Relaxed point defects in GeSn2O6 (Pbcn)

Each is one defect in a periodic cell, named by the atoms that it adds and removes. Nearby atoms may have rearranged, and its site needn't be the most stable one. Unless it was free, the lattice is the bulk crystal's, which may come from another functional.

One interstitial O atom (Ge16O97Sn32, charge -2), loosely relaxed in r2SCAN:
145
Lattice="0 -11.1766 0 0 -5.5883 10.133 -13.8569 0 0" pbc="T T T"
O -10.259 -0.615 0.248
O -10.501 -8.984 0.289
O -5.946 -8.968 0.306
O -10.315 -6.163 0.303
O -10.503 -3.378 0.279
O -0.982 -6.181 0.367
O -5.91 -3.371 0.419
O -1.006 -0.57 0.367
O -1.16 -9.089 0.546
O -5.781 -6.29 0.511
O -1.177 -3.52 0.533
O -5.735 -0.702 0.565
Sn -9.147 -10.27 1.128
Sn -11.619 -7.453 1.169
Ge -6.972 -7.546 1.195
Sn -9.174 -4.615 1.193
Sn -11.603 -1.832 1.157
Ge 0 -10.351 1.273
Sn -4.682 -10.201 1.339
Ge 0 -4.763 1.259
Ge -6.886 -1.957 1.339
Sn -2.255 -7.419 1.373
Sn -4.705 -4.68 1.403
Sn -2.24 -1.862 1.361
O -8.074 -11.879 2.023
O -12.681 -9.11 2.001
O -8.123 -6.295 1.97
O -12.697 -3.503 1.987
O -7.945 -8.963 2.114
O -12.873 -11.77 2.164
O -3.542 -11.749 2.232
O -12.85 -6.159 2.165
O -7.91 -3.38 2.227
O -3.358 -3.39 2.244
O -3.356 -8.963 2.256
O -3.592 -6.2 2.281
O -5.956 -7.811 2.703
O -10.324 -10.662 2.771
O -10.5 -7.835 2.835
O -10.295 -5.034 2.836
O -10.49 -2.244 2.822
O -0.987 -10.635 2.902
O -0.999 -5.05 2.889
O -5.904 -2.256 2.934
O -5.789 -10.552 3.001
O -1.091 -7.737 3.028
O -5.782 -4.953 3.121
O -1.156 -2.132 3.085
Sn -9.168 -12.129 3.726
Sn -11.566 -9.386 3.726
Ge -6.869 -9.207 3.736
Sn -9.167 -6.569 3.703
Sn -11.613 -3.764 3.709
Ge -13.853 -12.04 3.795
Ge 0.001 -6.445 3.786
Ge -6.92 -3.666 3.824
Sn -4.661 -12.131 3.893
Sn -2.233 -9.378 3.914
Sn -4.723 -6.739 3.935
Sn -2.264 -3.805 3.911
O -8.131 -10.442 4.41
O -12.681 -13.282 4.529
O -12.695 -7.714 4.507
O -8.102 -4.907 4.533
O -7.856 -7.794 4.649
O -7.92 -13.415 4.717
O -12.848 -10.64 4.704
O -3.117 -7.707 4.703
O -12.857 -5.034 4.695
O -3.364 -13.426 4.769
O -3.552 -10.642 4.81
O -5.403 -8.675 4.833
O -3.598 -5.062 4.762
O -0.986 -11.76 5.423
O -10.235 -11.694 5.391
O -10.452 -8.936 5.393
O -10.297 -6.157 5.351
O -0.967 -6.149 5.431
O -10.491 -3.351 5.362
O -5.936 -3.365 5.44
O -5.784 -11.864 5.589
O -1.139 -9.101 5.625
O -5.771 -6.274 5.648
O -1.172 -3.489 5.621
Sn -11.57 -12.966 6.235
Sn -11.645 -7.415 6.216
Sn -9.179 -4.633 6.248
Ge -6.928 -13.134 6.332
Ge 0 -10.366 6.332
Sn -8.971 -10.087 6.305
O -6.932 -9.417 6.32
Ge -6.918 -7.555 6.327
Ge 0 -4.744 6.332
Sn -2.288 -12.963 6.431
Sn -4.884 -10.086 6.365
Sn -2.213 -7.414 6.447
Sn -4.672 -4.628 6.415
O -12.685 -14.668 7.046
O -12.717 -9.103 7.041
O -8.083 -6.286 7.01
O -8.068 -11.865 7.082
O -7.924 -14.54 7.226
O -12.87 -11.76 7.242
O -12.885 -6.148 7.237
O -3.365 -14.525 7.305
O -3.621 -11.69 7.278
O -3.405 -8.934 7.273
O -3.558 -6.156 7.314
O -8.452 -8.698 7.843
O -10.488 -13.431 7.894
O -5.935 -13.417 7.947
O -10.311 -10.651 7.852
O -10.257 -5.066 7.9
O -1.012 -10.642 7.958
O -5.995 -7.798 8.011
O -10.731 -7.712 7.957
O -1.001 -5.035 7.968
O -1.172 -13.283 8.134
O -5.756 -4.908 8.127
O -1.158 -7.714 8.155
O -5.735 -10.441 8.252
Sn -9.125 -6.743 8.724
Sn -11.592 -14.985 8.754
Ge -6.935 -14.843 8.841
Sn -9.194 -12.131 8.776
Sn -11.621 -9.381 8.75
Sn -4.689 -12.129 8.941
Ge -0.004 -12.04 8.869
Sn -2.29 -9.385 8.939
Ge -6.988 -9.209 8.937
Ge 0 -6.445 8.878
Sn -2.245 -14.942 8.958
Sn -4.69 -6.568 8.962
O -8.074 -16.132 9.539
O -12.698 -13.31 9.576
O -12.761 -7.737 9.632
O -7.952 -13.435 9.731
O -8.064 -10.559 9.672
O -12.859 -16.227 9.774
O -3.565 -16.21 9.828
O -3.362 -13.417 9.839
O -12.873 -10.633 9.759
O -3.354 -7.832 9.827
O -3.537 -10.657 9.889
O -7.898 -7.809 9.961

One interstitial O atom (Ge16O97Sn32, charge -1, atomic moments summing to 0.9 μB), loosely relaxed in r2SCAN:
145
Lattice="0 -11.1766 0 0 -5.5883 10.133 -13.8569 0 0" pbc="T T T"
O -10.502 -8.967 0.29
O -5.938 -8.958 0.317
O -10.308 -6.16 0.309
O -10.502 -3.376 0.284
O -10.28 -0.591 0.273
O -0.986 -6.175 0.366
O -5.922 -3.365 0.408
O -0.999 -0.571 0.361
O -1.156 -9.089 0.546
O -5.767 -6.288 0.527
O -1.17 -3.51 0.536
O -5.75 -0.704 0.548
Sn -9.165 -10.243 1.146
Ge -6.951 -7.539 1.215
Sn -11.62 -7.44 1.173
Sn -9.178 -4.619 1.201
Sn -11.612 -1.836 1.159
Ge -13.853 -10.351 1.269
Sn -4.677 -10.208 1.332
Ge -0.003 -4.762 1.261
Ge -6.905 -1.951 1.317
Sn -2.243 -7.423 1.371
Sn -4.689 -4.653 1.384
Sn -2.237 -1.85 1.358
O -8.086 -11.875 2.007
O -12.687 -9.099 1.996
O -8.105 -6.293 1.985
O -12.7 -3.501 1.986
O -7.935 -8.954 2.124
O -12.868 -11.763 2.166
O -3.547 -11.748 2.225
O -3.355 -8.962 2.249
O -12.855 -6.159 2.171
O -7.919 -3.368 2.216
O -3.356 -3.376 2.243
O -3.573 -6.177 2.259
O -10.315 -10.647 2.792
O -10.496 -7.834 2.832
O -5.932 -7.823 2.757
O -10.292 -5.036 2.845
O -10.497 -2.247 2.819
O -0.986 -10.631 2.897
O -0.997 -5.045 2.891
O -5.914 -2.249 2.92
O -5.795 -10.562 2.983
O -1.117 -7.725 3.054
O -5.774 -4.933 3.102
O -1.157 -2.122 3.084
Sn -9.174 -12.146 3.711
Sn -11.583 -9.374 3.719
Ge -6.889 -9.235 3.716
Sn -9.165 -6.572 3.708
Sn -11.62 -3.766 3.708
Ge -13.853 -12.032 3.796
Ge -13.855 -6.443 3.792
Ge -6.922 -3.655 3.817
Sn -4.665 -12.137 3.886
Sn -2.237 -9.381 3.907
Sn -4.706 -6.66 3.899
Sn -2.252 -3.79 3.903
O -8.12 -10.462 4.431
O -12.686 -13.281 4.527
O -12.691 -7.707 4.516
O -8.09 -4.907 4.541
O -7.92 -13.414 4.715
O -12.851 -10.631 4.705
O -7.845 -7.791 4.654
O -3.218 -7.756 4.722
O -12.86 -5.036 4.701
O -3.368 -13.431 4.773
O -3.528 -10.666 4.801
O -3.588 -5.052 4.76
O -5.486 -8.837 4.922
O -0.983 -11.754 5.424
O -10.252 -11.715 5.376
O -10.461 -8.938 5.381
O -10.288 -6.158 5.36
O -0.979 -6.152 5.427
O -5.932 -3.36 5.436
O -10.498 -3.35 5.358
O -5.788 -11.855 5.593
O -1.15 -9.092 5.62
O -5.748 -6.285 5.626
O -1.169 -3.491 5.619
Sn -11.587 -12.978 6.24
Sn -11.629 -7.416 6.231
Sn -9.188 -4.618 6.245
Ge -6.928 -13.135 6.333
Ge 0 -10.354 6.332
Sn -9.061 -10.157 6.268
O -6.94 -9.34 6.339
Ge -6.922 -7.492 6.326
Ge 0 -4.749 6.332
Sn -2.269 -12.975 6.425
Sn -4.8 -10.153 6.399
Sn -2.227 -7.415 6.432
Sn -4.665 -4.614 6.419
O -12.689 -14.669 7.048
O -12.708 -9.093 7.045
O -8.105 -6.297 7.035
O -8.069 -11.86 7.075
O -7.923 -14.54 7.229
O -12.872 -11.755 7.24
O -12.875 -6.152 7.238
O -3.359 -14.524 7.31
O -3.604 -11.713 7.29
O -3.397 -8.935 7.286
O -3.566 -6.157 7.305
O -8.382 -8.851 7.758
O -10.485 -13.435 7.89
O -5.933 -13.414 7.949
O -10.334 -10.673 7.862
O -10.636 -7.758 7.941
O -10.268 -5.055 7.901
O -1.007 -10.632 7.957
O -6.009 -7.793 8.006
O -0.998 -5.037 7.962
O -1.168 -13.281 8.137
O -1.163 -7.707 8.146
O -5.766 -4.907 8.121
O -5.738 -10.461 8.233
Sn -11.602 -14.97 8.76
Ge -6.932 -14.833 8.848
Sn -9.191 -12.139 8.781
Sn -11.618 -9.382 8.758
Sn -9.149 -6.662 8.763
Ge -0.003 -12.033 8.868
Sn -2.272 -9.373 8.945
Ge 0 -6.444 8.871
Sn -2.236 -14.943 8.958
Sn -4.681 -12.145 8.954
Ge -6.969 -9.237 8.95
Sn -4.692 -6.572 8.956
O -8.082 -16.112 9.559
O -12.696 -13.301 9.578
O -12.737 -7.726 9.609
O -7.939 -13.428 9.744
O -8.059 -10.568 9.686
O -12.86 -16.222 9.771
O -3.566 -16.212 9.818
O -3.356 -13.422 9.843
O -12.872 -10.631 9.765
O -3.358 -7.833 9.83
O -3.542 -10.645 9.871
O -7.921 -7.821 9.907

One interstitial Ge atom (Ge17O96Sn32, charge +4), loosely relaxed in r2SCAN:
145
Lattice="0 -11.1766 0 0 -5.5883 10.133 -13.8569 0 0" pbc="T T T"
O -10.49 -8.932 0.294
O -10.268 -6.131 0.291
O -1.017 -6.11 0.347
O -10.487 -3.321 0.278
O -5.912 -3.338 0.349
O -10.306 -0.553 0.324
O -5.949 -8.956 0.38
O -0.989 -0.548 0.367
O -1.174 -9.065 0.54
O -5.766 -6.265 0.468
O -1.123 -3.445 0.61
O -5.787 -0.687 0.562
Sn -11.621 -7.373 1.136
Ge -0.01 -10.331 1.245
Sn -9.196 -10.212 1.197
Ge -6.916 -7.514 1.227
Sn -9.181 -4.602 1.159
Sn -11.626 -1.82 1.202
Sn -2.23 -7.408 1.329
Ge -13.846 -4.742 1.286
Sn -4.659 -4.623 1.333
Ge -6.939 -1.926 1.304
Sn -4.674 -10.19 1.372
Sn -2.236 -1.784 1.396
O -12.736 -9.033 1.924
O -8.068 -6.277 1.971
O -12.684 -3.477 1.993
O -8.089 -11.855 2.064
O -12.836 -11.697 2.187
O -3.586 -11.718 2.243
O -7.945 -8.926 2.183
O -12.866 -6.135 2.166
O -3.548 -6.141 2.209
O -7.908 -3.368 2.152
O -3.369 -3.342 2.241
O -3.371 -8.908 2.256
O -10.521 -7.809 2.78
O -10.273 -5.021 2.818
O -10.49 -2.239 2.836
O -10.216 -10.57 2.932
O -0.981 -10.608 2.878
O -5.904 -7.824 2.879
O -0.985 -5.007 2.899
O -5.945 -2.251 2.911
O -5.748 -4.932 3.049
O -5.794 -10.495 3.111
O -1.192 -7.643 3.083
O -1.17 -2.08 3.102
Sn -11.704 -9.329 3.612
Ge -6.927 -9.18 3.708
Sn -9.181 -6.578 3.672
Sn -11.61 -3.773 3.705
Sn -9.2 -12.195 3.758
Ge -13.846 -12.009 3.801
Ge -0.004 -6.393 3.784
Ge -6.931 -3.704 3.757
Sn -4.676 -12.184 3.874
Sn -2.176 -9.313 3.851
Sn -4.624 -6.571 3.871
Sn -2.248 -3.763 3.883
O -12.692 -13.274 4.514
O -12.765 -7.689 4.5
O -8.073 -4.952 4.528
O -7.923 -13.474 4.715
O -3.498 -10.663 4.674
O -12.863 -10.594 4.701
O -7.843 -7.84 4.712
O -12.846 -5.029 4.721
O -3.392 -13.43 4.797
O -8.032 -10.466 4.776
O -3.534 -5.069 4.78
O -3.418 -7.923 4.883
O -10.555 -8.761 5.184
O -10.302 -6.145 5.322
O -10.312 -11.731 5.411
O -0.984 -11.728 5.426
O -0.985 -6.117 5.416
O -5.915 -3.453 5.4
O -10.493 -3.335 5.354
O -5.922 -9.188 5.54
O -5.844 -11.931 5.647
O -5.707 -6.348 5.609
O -1.155 -3.48 5.596
O -1.221 -9.094 5.657
Sn -11.689 -7.338 6.206
Sn -9.221 -4.648 6.218
Ge -6.928 -13.392 6.332
Sn -11.663 -13.03 6.253
Ge -6.927 -10.601 6.333
Ge 0 -10.336 6.333
Sn -9.655 -10.037 6.281
Ge -6.927 -7.455 6.332
Ge 0.001 -4.725 6.333
Sn -2.193 -13.029 6.411
Sn -4.198 -10.034 6.383
Sn -4.633 -4.647 6.446
Sn -2.169 -7.337 6.46
O -8.011 -11.932 7.018
O -12.638 -9.094 7.01
O -12.702 -14.658 7.07
O -7.934 -9.188 7.124
O -8.147 -6.349 7.057
O -12.87 -11.727 7.239
O -7.942 -14.628 7.263
O -3.365 -14.509 7.312
O -3.544 -11.73 7.253
O -12.87 -6.116 7.251
O -3.552 -6.143 7.344
O -3.305 -8.757 7.485
O -10.437 -7.923 7.781
O -5.932 -13.473 7.948
O -10.461 -13.431 7.866
O -5.825 -10.464 7.89
O -10.323 -5.07 7.882
O -1.012 -5.029 7.943
O -10.361 -10.663 7.988
O -0.995 -10.595 7.963
O -6.012 -7.84 7.951
O -1.161 -13.273 8.15
O -5.785 -4.95 8.134
O -1.089 -7.688 8.163
Sn -11.607 -14.94 8.782
Sn -9.181 -12.183 8.79
Sn -11.678 -9.312 8.814
Sn -9.232 -6.571 8.793
Ge -6.926 -14.88 8.906
Sn -4.655 -12.194 8.906
Ge -0.009 -12.009 8.863
Ge -13.851 -6.392 8.881
Sn -2.245 -14.949 8.959
Ge -6.928 -9.18 8.955
Sn -4.675 -6.576 8.992
Sn -2.151 -9.328 9.052
O -8.109 -16.109 9.613
O -12.683 -13.257 9.561
O -8.064 -10.495 9.551
O -12.662 -7.644 9.582
O -3.641 -10.569 9.731
O -12.873 -16.182 9.765
O -3.585 -16.195 9.844
O -7.91 -13.426 9.751
O -3.363 -13.413 9.826
O -12.877 -10.606 9.785
O -7.951 -7.824 9.785
O -3.333 -7.805 9.882

One interstitial Ge atom (Ge17O96Sn32, charge +2), loosely relaxed in r2SCAN:
145
Lattice="0 -11.1766 0 0 -5.5883 10.133 -13.8569 0 0" pbc="T T T"
O -10.482 -8.928 0.283
O -10.29 -6.12 0.264
O -0.985 -6.115 0.338
O -10.497 -3.313 0.278
O -10.286 -0.543 0.319
O -5.937 -8.929 0.368
O -5.91 -3.299 0.415
O -0.978 -0.542 0.353
O -1.162 -9.061 0.537
O -5.736 -6.264 0.535
O -1.115 -3.448 0.582
O -5.767 -0.667 0.57
Sn -11.612 -7.376 1.128
Ge -13.85 -10.324 1.24
Sn -9.181 -10.196 1.185
Ge -6.926 -7.48 1.228
Sn -9.202 -4.586 1.171
Sn -11.621 -1.811 1.177
Sn -2.229 -7.385 1.323
Ge -13.827 -4.736 1.267
Sn -4.652 -4.613 1.349
Ge -6.911 -1.913 1.327
Sn -4.679 -10.174 1.371
Sn -2.226 -1.791 1.361
O -12.707 -9.044 1.929
O -8.063 -11.828 2.047
O -8.106 -6.251 1.954
O -12.686 -3.462 1.984
O -7.935 -8.909 2.147
O -12.827 -11.7 2.171
O -3.553 -11.705 2.227
O -3.353 -8.901 2.238
O -12.847 -6.125 2.154
O -3.528 -6.122 2.234
O -7.924 -3.342 2.166
O -3.355 -3.323 2.233
O -10.523 -7.81 2.776
O -5.933 -7.758 2.838
O -10.319 -5.007 2.803
O -10.488 -2.223 2.82
O -10.209 -10.565 2.907
O -0.96 -10.598 2.868
O -0.971 -5.004 2.882
O -5.936 -2.232 2.925
O -1.138 -7.646 3.04
O -5.749 -4.911 3.049
O -5.736 -10.431 3.137
O -1.155 -2.072 3.08
Sn -11.669 -9.324 3.633
Sn -9.163 -12.182 3.723
Ge -6.948 -9.095 3.713
Sn -9.227 -6.539 3.657
Sn -11.621 -3.743 3.702
Ge -13.838 -12.001 3.79
Sn -2.152 -9.286 3.838
Ge -13.837 -6.392 3.776
Ge -6.936 -3.698 3.762
Sn -4.627 -12.162 3.865
Sn -4.641 -6.565 3.883
Sn -2.232 -3.764 3.872
O -12.681 -13.263 4.51
O -12.719 -7.673 4.494
O -8.114 -4.935 4.497
O -7.981 -13.513 4.703
O -3.347 -10.68 4.735
O -12.838 -10.602 4.69
O -7.963 -10.462 4.698
O -8.009 -7.771 4.664
O -12.846 -5.014 4.701
O -3.349 -13.432 4.788
O -3.329 -7.842 4.797
O -3.529 -5.043 4.771
O -10.557 -8.853 5.263
O -5.99 -8.767 5.293
O -10.334 -6.129 5.331
O -10.277 -11.744 5.369
O -0.939 -11.747 5.436
O -0.965 -6.122 5.408
O -5.979 -3.517 5.417
O -10.504 -3.341 5.356
O -5.824 -12.176 5.516
O -1.121 -9.063 5.598
O -5.744 -6.237 5.588
O -1.124 -3.489 5.58
Sn -11.629 -13.01 6.243
Sn -9.419 -10.111 6.208
Sn -11.653 -7.373 6.22
Sn -9.214 -4.646 6.207
Ge -6.97 -13.389 6.307
Ge -13.828 -10.33 6.321
Ge -6.933 -7.433 6.266
Ge -13.834 -4.735 6.325
Sn -2.155 -13.057 6.411
Sn -6.446 -10.475 6.371
Ge -3.973 -10.233 6.382
Sn -2.166 -7.367 6.428
Sn -4.636 -4.642 6.437
O -7.978 -11.875 7.002
O -12.661 -9.067 7.035
O -8.125 -6.309 7.05
O -12.687 -14.651 7.058
O -7.867 -9.097 7.14
O -12.831 -11.716 7.236
O -12.85 -6.12 7.239
O -7.967 -14.604 7.276
O -3.333 -14.537 7.3
O -3.457 -11.755 7.302
O -3.181 -8.946 7.325
O -3.566 -6.191 7.315
O -10.44 -7.863 7.828
O -5.919 -13.46 7.932
O -10.455 -13.399 7.871
O -10.311 -10.625 7.902
O -10.301 -5.043 7.886
O -0.995 -5.025 7.938
O -0.96 -10.604 7.953
O -5.987 -7.836 7.954
O -1.125 -13.289 8.149
O -5.769 -4.925 8.14
O -1.102 -7.676 8.151
O -5.902 -10.537 8.338
Sn -11.595 -14.927 8.769
Sn -9.15 -12.128 8.767
Sn -11.629 -9.322 8.78
Sn -9.197 -6.546 8.788
Ge -6.905 -14.842 8.898
Sn -4.674 -12.152 8.943
Ge -13.841 -12.006 8.852
Ge -13.84 -6.398 8.863
Sn -2.234 -14.951 8.963
Sn -2.147 -9.34 9.021
Ge -6.928 -9.163 9.014
Sn -4.694 -6.571 8.975
O -8.09 -16.077 9.606
O -12.678 -13.263 9.558
O -8.149 -10.427 9.592
O -12.663 -7.652 9.568
O -7.896 -13.386 9.741
O -12.857 -16.181 9.755
O -3.578 -16.199 9.839
O -3.353 -13.403 9.814
O -12.852 -10.598 9.769
O -3.561 -10.592 9.799
O -7.931 -7.781 9.809
O -3.331 -7.816 9.831

One interstitial Ge atom (Ge17O96Sn32, charge +3, atomic moments summing to 0.8 μB), loosely relaxed in r2SCAN:
145
Lattice="0 -11.1766 0 0 -5.5883 10.133 -13.8569 0 0" pbc="T T T"
O -10.478 -8.925 0.285
O -10.277 -6.119 0.273
O -0.988 -6.107 0.334
O -10.486 -3.311 0.274
O -10.289 -0.541 0.319
O -5.932 -8.931 0.374
O -5.903 -3.303 0.399
O -0.983 -0.538 0.35
O -1.164 -9.058 0.531
O -5.749 -6.252 0.51
O -1.116 -3.443 0.584
O -5.764 -0.669 0.576
Sn -11.61 -7.372 1.128
Ge -13.854 -10.321 1.237
Sn -9.182 -10.196 1.191
Ge -6.919 -7.489 1.229
Sn -9.188 -4.588 1.163
Sn -11.618 -1.809 1.183
Sn -2.22 -7.385 1.316
Ge -13.825 -4.731 1.266
Sn -4.647 -4.609 1.342
Ge -6.92 -1.908 1.324
Sn -4.672 -10.174 1.374
Sn -2.223 -1.786 1.364
O -12.713 -9.037 1.921
O -8.086 -6.257 1.96
O -12.678 -3.462 1.982
O -8.068 -11.831 2.059
O -12.83 -11.693 2.17
O -3.546 -11.695 2.241
O -7.925 -8.912 2.162
O -3.353 -8.897 2.238
O -12.843 -6.119 2.151
O -3.524 -6.119 2.215
O -7.914 -3.346 2.161
O -3.357 -3.316 2.233
O -10.514 -7.808 2.774
O -10.292 -5.009 2.807
O -10.484 -2.223 2.825
O -10.214 -10.566 2.912
O -0.967 -10.595 2.87
O -5.906 -7.776 2.851
O -0.967 -5 2.879
O -5.935 -2.237 2.921
O -1.14 -7.638 3.036
O -5.742 -4.914 3.043
O -5.747 -10.453 3.136
O -1.152 -2.071 3.078
Sn -11.681 -9.321 3.619
Sn -9.175 -12.181 3.736
Ge -6.919 -9.111 3.714
Sn -9.202 -6.554 3.662
Sn -11.609 -3.752 3.698
Ge -13.835 -12 3.788
Sn -2.148 -9.273 3.834
Ge -13.835 -6.387 3.77
Ge -6.932 -3.702 3.755
Sn -4.636 -12.174 3.857
Sn -4.622 -6.552 3.87
Sn -2.224 -3.758 3.866
O -12.682 -13.263 4.508
O -12.733 -7.676 4.491
O -8.096 -4.938 4.506
O -7.946 -13.492 4.706
O -12.845 -10.596 4.689
O -3.422 -10.635 4.743
O -8.002 -10.454 4.713
O -7.926 -7.785 4.678
O -12.836 -5.017 4.703
O -3.344 -13.415 4.782
O -3.33 -7.837 4.799
O -3.523 -5.036 4.771
O -10.555 -8.812 5.228
O -10.315 -6.139 5.325
O -10.29 -11.735 5.385
O -0.961 -11.73 5.424
O -5.928 -8.886 5.376
O -0.964 -6.116 5.403
O -5.949 -3.506 5.406
O -10.493 -3.336 5.353
O -5.771 -12.136 5.575
O -1.155 -9.071 5.615
O -5.718 -6.274 5.589
O -1.124 -3.487 5.577
Sn -11.64 -13.021 6.245
Sn -9.513 -10.075 6.233
Sn -11.666 -7.357 6.21
Sn -9.214 -4.652 6.209
Ge -6.95 -13.418 6.318
Ge -13.832 -10.328 6.319
Ge -6.911 -7.439 6.293
Ge -13.834 -4.733 6.322
Sn -2.148 -13.058 6.404
Sn -6.621 -10.528 6.356
Ge -3.959 -10.21 6.393
Sn -2.166 -7.35 6.424
Sn -4.627 -4.648 6.44
O -8.001 -11.93 7.016
O -12.651 -9.074 7.023
O -12.689 -14.655 7.062
O -8.122 -6.32 7.052
O -12.846 -11.719 7.23
O -7.911 -9.095 7.153
O -12.857 -6.12 7.241
O -7.951 -14.628 7.276
O -3.34 -14.52 7.299
O -3.49 -11.734 7.272
O -3.248 -8.915 7.341
O -3.558 -6.183 7.325
O -10.441 -7.877 7.809
O -5.919 -13.464 7.942
O -10.457 -13.411 7.868
O -10.325 -10.635 7.935
O -0.976 -10.599 7.947
O -10.305 -5.051 7.883
O -1.002 -5.028 7.931
O -5.997 -7.826 7.961
O -1.137 -13.277 8.147
O -1.11 -7.681 8.143
O -5.765 -4.928 8.14
O -5.82 -10.48 8.21
Sn -11.596 -14.932 8.774
Sn -9.163 -12.153 8.779
Sn -11.644 -9.309 8.789
Sn -9.204 -6.552 8.788
Ge -6.908 -14.857 8.908
Sn -4.672 -12.161 8.939
Ge -13.842 -12.002 8.852
Ge -13.846 -6.396 8.864
Sn -2.233 -14.951 8.959
Sn -2.146 -9.332 9.024
Ge -6.922 -9.155 9.006
Sn -4.69 -6.565 8.984
O -8.088 -16.089 9.615
O -12.675 -13.256 9.556
O -8.101 -10.453 9.577
O -12.667 -7.647 9.571
O -7.897 -13.402 9.747
O -12.864 -16.18 9.753
O -3.575 -16.196 9.843
O -3.352 -13.401 9.809
O -12.856 -10.594 9.766
O -3.572 -10.588 9.778
O -7.936 -7.789 9.811
O -3.331 -7.814 9.835

One interstitial Sn atom (Ge16O96Sn33, charge +4), loosely relaxed in r2SCAN:
145
Lattice="0 -11.1766 0 0 -5.5883 10.133 -13.8569 0 0" pbc="T T T"
O -10.465 -8.944 0.299
O -10.277 -6.147 0.278
O -10.507 -3.352 0.293
O -5.902 -3.322 0.343
O -10.29 -0.524 0.273
O -5.922 -8.934 0.36
O -0.974 -6.176 0.378
O -1.016 -0.541 0.362
O -5.733 -6.276 0.531
O -1.156 -3.477 0.456
O -1.133 -9.075 0.565
O -5.81 -0.652 0.609
Sn -9.14 -4.588 1.122
Sn -11.595 -1.814 1.144
Sn -9.16 -10.198 1.21
Ge -6.896 -7.541 1.236
Sn -11.572 -7.427 1.183
Ge -0.003 -4.722 1.208
Ge -13.831 -10.308 1.31
Sn -4.679 -4.615 1.316
Ge -6.934 -1.953 1.287
Sn -2.263 -1.839 1.332
Sn -4.689 -10.178 1.393
Sn -2.245 -7.405 1.373
O -8.019 -6.238 1.909
O -8.101 -11.863 1.99
O -12.706 -3.485 1.952
O -12.864 -11.761 2.138
O -12.674 -9.066 2.059
O -3.554 -11.733 2.24
O -7.928 -8.909 2.177
O -3.339 -8.934 2.234
O -12.819 -6.128 2.151
O -3.37 -3.357 2.214
O -7.908 -3.346 2.161
O -3.545 -6.117 2.252
O -10.29 -10.614 2.848
O -10.242 -5.019 2.759
O -10.501 -2.228 2.803
O -0.967 -10.65 2.904
O -10.509 -7.801 2.886
O -5.934 -7.82 2.87
O -1.013 -5.033 2.854
O -5.935 -2.215 2.893
O -1.167 -2.154 3.038
O -5.754 -10.472 3.098
O -1.128 -7.706 3.113
O -5.717 -4.848 3.073
Sn -9.06 -6.544 3.586
Sn -9.173 -12.159 3.703
Ge -13.832 -12.106 3.74
Ge -13.832 -6.381 3.667
Sn -11.588 -3.794 3.651
Sn -11.568 -9.372 3.773
Ge -6.929 -9.222 3.795
Sn -4.749 -6.52 3.839
Ge -6.909 -3.601 3.773
Sn -4.672 -12.158 3.882
Sn -2.254 -9.422 3.856
Sn -2.289 -3.792 3.871
O -12.689 -13.352 4.511
O -8.091 -10.48 4.51
O -7.987 -4.907 4.485
O -12.676 -7.649 4.646
O -7.932 -13.418 4.716
O -12.843 -10.703 4.707
O -3.429 -7.883 4.651
O -7.91 -7.804 4.691
O -12.934 -5.04 4.69
O -3.394 -13.473 4.776
O -3.539 -10.656 4.786
O -3.507 -5.147 4.894
O -10.217 -5.932 5.13
O -10.458 -3.352 5.3
O -0.994 -11.908 5.384
O -10.284 -11.715 5.355
O -10.47 -8.887 5.448
O -5.934 -8.94 5.418
O -5.936 -3.324 5.409
O -1.039 -6.315 5.503
O -5.765 -11.864 5.59
O -1.137 -9.289 5.612
O -1.217 -3.556 5.608
O -5.694 -6.311 5.658
Sn -11.544 -13.052 6.204
Sn -9.121 -10.231 6.249
Sn -9.064 -4.529 6.177
Ge -6.916 -13.104 6.326
Ge -13.848 -10.691 6.33
Sn -13.821 -7.867 6.312
Ge -6.919 -7.554 6.325
Sn -2.766 -7.189 6.345
Ge -13.848 -4.662 6.318
Sn -2.295 -13.055 6.443
Sn -4.717 -10.236 6.403
Sn -11.009 -7.14 6.36
Sn -4.765 -4.54 6.465
O -12.621 -14.739 7.042
O -12.705 -9.308 7.049
O -8.166 -6.325 6.988
O -8.069 -11.866 7.061
O -12.776 -6.319 7.148
O -7.9 -14.501 7.247
O -7.899 -8.944 7.233
O -3.379 -8.91 7.233
O -12.846 -11.915 7.267
O -3.551 -11.72 7.299
O -3.379 -14.534 7.35
O -3.625 -5.949 7.505
O -10.335 -5.167 7.741
O -10.438 -13.483 7.868
O -5.901 -13.419 7.935
O -10.299 -10.665 7.864
O -0.999 -10.717 7.946
O -10.383 -7.893 8.035
O -5.931 -7.8 7.961
O -1.155 -7.653 7.97
O -0.902 -5.048 7.951
O -1.146 -13.359 8.137
O -5.746 -10.482 8.142
O -5.848 -4.909 8.16
Sn -11.548 -14.971 8.778
Sn -9.161 -12.164 8.769
Sn -11.582 -9.433 8.798
Sn -9.07 -6.513 8.833
Ge -6.919 -14.777 8.88
Sn -4.664 -12.161 8.949
Ge -0.005 -12.114 8.912
Sn -2.266 -9.392 8.887
Ge -6.902 -9.225 8.857
Sn -2.247 -14.972 8.996
Ge -0.004 -6.383 8.979
Sn -4.772 -6.546 9.062
O -8.082 -10.472 9.548
O -12.709 -7.709 9.531
O -8.117 -16.02 9.584
O -12.668 -13.336 9.611
O -12.869 -10.658 9.748
O -12.824 -16.211 9.791
O -7.893 -13.392 9.759
O -3.334 -13.408 9.845
O -3.548 -10.624 9.813
O -7.895 -7.824 9.789
O -3.31 -7.797 9.753
O -3.593 -16.197 9.884
